Relaxed surfaces of InPd3Sc4 (Im-3m)

Miller indices refer to the conventional cell with roughly a = 6.7 Å. A slab's termination, or an adsorbate's site, needn't be the most stable one. Unless it was free, the lattice is the bulk crystal's, which may come from another functional.

A (110) slab (2 In, 6 Pd and 8 Sc atoms), relaxed in RPBE with the first 8 atoms held:
16
Lattice="5.9162 0 0 -1.9721 5.5778 0 0 0 22.1458" pbc="T T F"
Sc 0.954 1.35 6.198
Sc 2.99 4.228 6.198
Pd 3.896 1.428 6.494
Pd 0.048 4.15 6.494
Pd 0 0 8.615
Sc 2.958 0 8.615
Sc -0.986 2.789 8.615
In 1.972 2.789 8.615
Pd 3.981 1.368 11.013
Pd -0.037 4.209 11.013
Sc 0.962 1.36 11.071
Sc 2.982 4.218 11.071
Pd 1.972 2.789 13.134
Sc 2.958 0 13.32
Sc -0.986 2.789 13.32
In 0 0 13.981

A (110) slab with H added as an adsorbate (1 H, 4 In, 12 Pd and 16 Sc atoms), relaxed in RPBE with the first 16 atoms held:
33
Lattice="3.9441 5.5778 0 -7.8882 5.5778 0 0 0 22.1458" pbc="T T F"
In 0 0 5.716
In -1.972 5.578 5.716
Sc -0.986 2.789 6.335
Sc -4.93 5.578 6.335
Sc 0.986 5.578 6.335
Sc -2.958 8.367 6.335
Pd -3.944 2.789 6.522
Pd 1.972 2.789 6.522
Pd -1.972 1.394 8.615
Sc 0.986 1.394 8.615
Pd -5.916 4.183 8.615
Sc -2.958 4.183 8.615
Pd 0 4.183 8.615
Sc 2.958 4.183 8.615
Pd -3.944 6.972 8.615
Sc -0.986 6.972 8.615
Sc -0.972 2.787 11.006
Sc -4.937 5.59 11.006
Sc 0.991 5.565 11.005
Sc -2.972 8.367 11.005
In -3.944 2.789 11.096
Pd -1.973 5.576 11.098
In 1.972 2.789 11.229
Pd 3.943 5.577 11.16
Pd 1.842 7.063 13.093
Pd -1.843 9.669 13.093
Pd 0.046 4.151 13.157
Pd -3.99 7.005 13.157
Sc -2.915 4.244 13.467
Sc -1.029 6.911 13.467
Sc 0.9 1.273 13.604
Sc 3.044 4.305 13.603
H 0 0 14.853

A (110) slab with H added as an adsorbate (1 H, 4 In, 12 Pd and 16 Sc atoms), relaxed in RPBE with the first 16 atoms held:
33
Lattice="3.9441 5.5778 0 -7.8882 5.5778 0 0 0 22.1458" pbc="T T F"
In 0 0 5.716
In -1.972 5.578 5.716
Sc -0.986 2.789 6.335
Sc -4.93 5.578 6.335
Sc 0.986 5.578 6.335
Sc -2.958 8.367 6.335
Pd -3.944 2.789 6.522
Pd 1.972 2.789 6.522
Pd -1.972 1.394 8.615
Sc 0.986 1.394 8.615
Pd -5.916 4.183 8.615
Sc -2.958 4.183 8.615
Pd 0 4.183 8.615
Sc 2.958 4.183 8.615
Pd -3.944 6.972 8.615
Sc -0.986 6.972 8.615
Sc -0.986 2.783 11.001
Sc -4.928 5.571 11.006
Sc 0.992 5.58 11.001
Sc -2.951 8.366 11.006
In 1.971 2.789 11.138
Pd -7.863 5.56 11.112
Pd -1.959 5.569 11.121
In -3.944 2.789 11.17
Pd -1.972 1.394 13.133
Pd -4.009 7.018 13.121
Pd -5.866 4.148 13.165
Pd 0.094 4.117 13.21
Sc -2.881 4.261 13.524
Sc -6.906 6.881 13.496
Sc -1.034 6.874 13.524
Sc -4.845 9.795 13.496
H -1.155 5 14.485

A (110) slab with O added as an adsorbate (4 In, 1 O, 12 Pd and 16 Sc atoms), relaxed in RPBE with the first 16 atoms held:
33
Lattice="3.9441 5.5778 0 -7.8882 5.5778 0 0 0 22.1458" pbc="T T F"
In 0 0 5.716
In -1.972 5.578 5.716
Sc -0.986 2.789 6.335
Sc -4.93 5.578 6.335
Sc 0.986 5.578 6.335
Sc -2.958 8.367 6.335
Pd -3.944 2.789 6.522
Pd 1.972 2.789 6.522
Pd -1.972 1.394 8.615
Sc 0.986 1.394 8.615
Pd -5.916 4.183 8.615
Sc -2.958 4.183 8.615
Pd 0 4.183 8.615
Sc 2.958 4.183 8.615
Pd -3.944 6.972 8.615
Sc -0.986 6.972 8.615
Sc -0.965 2.788 10.998
Sc -4.938 5.597 10.998
Sc 0.994 5.558 10.998
Sc -2.979 8.368 10.998
Pd 0 0 11.114
In -3.944 2.789 11.076
Pd -1.972 5.578 11.069
In 1.972 2.789 11.251
Pd -2.174 1.537 13.08
Pd -5.714 4.041 13.08
Pd 0.007 4.178 13.154
Pd -3.952 6.978 13.154
Sc -2.91 4.252 13.455
Sc -1.035 6.904 13.455
Sc 0.898 1.271 13.701
Sc 3.046 4.307 13.701
O 0 0 14.788

A (110) slab with O added as an adsorbate (4 In, 1 O, 12 Pd and 16 Sc atoms), relaxed in RPBE with the first 16 atoms held:
33
Lattice="3.9441 5.5778 0 -7.8882 5.5778 0 0 0 22.1458" pbc="T T F"
Sc 0.954 1.35 6.198
Sc -2.927 4.228 6.198
Sc 2.99 4.228 6.198
Sc -1.018 6.928 6.198
Pd -2.02 1.428 6.494
Pd -5.868 4.15 6.494
Pd 0.048 4.15 6.494
Pd -3.992 7.006 6.494
Pd 0 0 8.615
In -3.944 2.789 8.615
Sc -0.986 2.789 8.615
In 1.972 2.789 8.615
Sc -4.93 5.578 8.615
Pd -1.972 5.578 8.615
Sc 0.986 5.578 8.615
Sc -2.958 8.367 8.615
Pd -1.973 1.395 11.006
Pd -5.983 4.23 10.968
Pd -0.024 4.201 11.008
Pd -3.905 6.945 10.978
Sc 0.899 1.402 11.067
Sc -2.92 4.212 11.093
Sc 2.922 4.263 11.067
Sc -1 6.927 11.093
Pd -5.812 8.293 13.079
Pd -3.95 2.793 13.154
Sc -4.995 5.577 13.254
Sc -2.979 8.428 13.254
Sc -0.973 2.907 13.506
Sc 0.879 5.526 13.506
In -0.044 0.031 13.853
In -2.188 5.731 14.026
O -0.392 4.46 14.563

A (110) slab (4 In, 12 Pd and 16 Sc atoms), relaxed in RPBE with the first 16 atoms held:
32
Lattice="3.9441 5.5778 0 -7.8882 5.5778 0 0 0 22.1458" pbc="T T F"
In 0 0 5.716
In -1.972 5.578 5.716
Sc -0.986 2.789 6.335
Sc -4.93 5.578 6.335
Sc 0.986 5.578 6.335
Sc -2.958 8.367 6.335
Pd -3.944 2.789 6.522
Pd 1.972 2.789 6.522
Pd -1.972 1.394 8.615
Sc 0.986 1.394 8.615
Pd -5.916 4.183 8.615
Sc -2.958 4.183 8.615
Pd 0 4.183 8.615
Sc 2.958 4.183 8.615
Pd -3.944 6.972 8.615
Sc -0.986 6.972 8.615
Sc -0.986 2.789 11.012
Sc -4.93 5.578 11.012
Sc 0.986 5.578 11.012
Sc -2.958 8.367 11.012
Pd 0 0 11.138
In -3.944 2.789 11.135
In 1.972 2.789 11.134
Pd -1.972 5.578 11.141
Pd -2.01 1.421 13.159
Pd -5.878 4.156 13.159
Pd 0.042 4.154 13.156
Pd -3.986 7.002 13.156
Sc 0.949 1.342 13.503
Sc -2.921 4.236 13.503
Sc 2.995 4.236 13.503
Sc -1.023 6.92 13.503
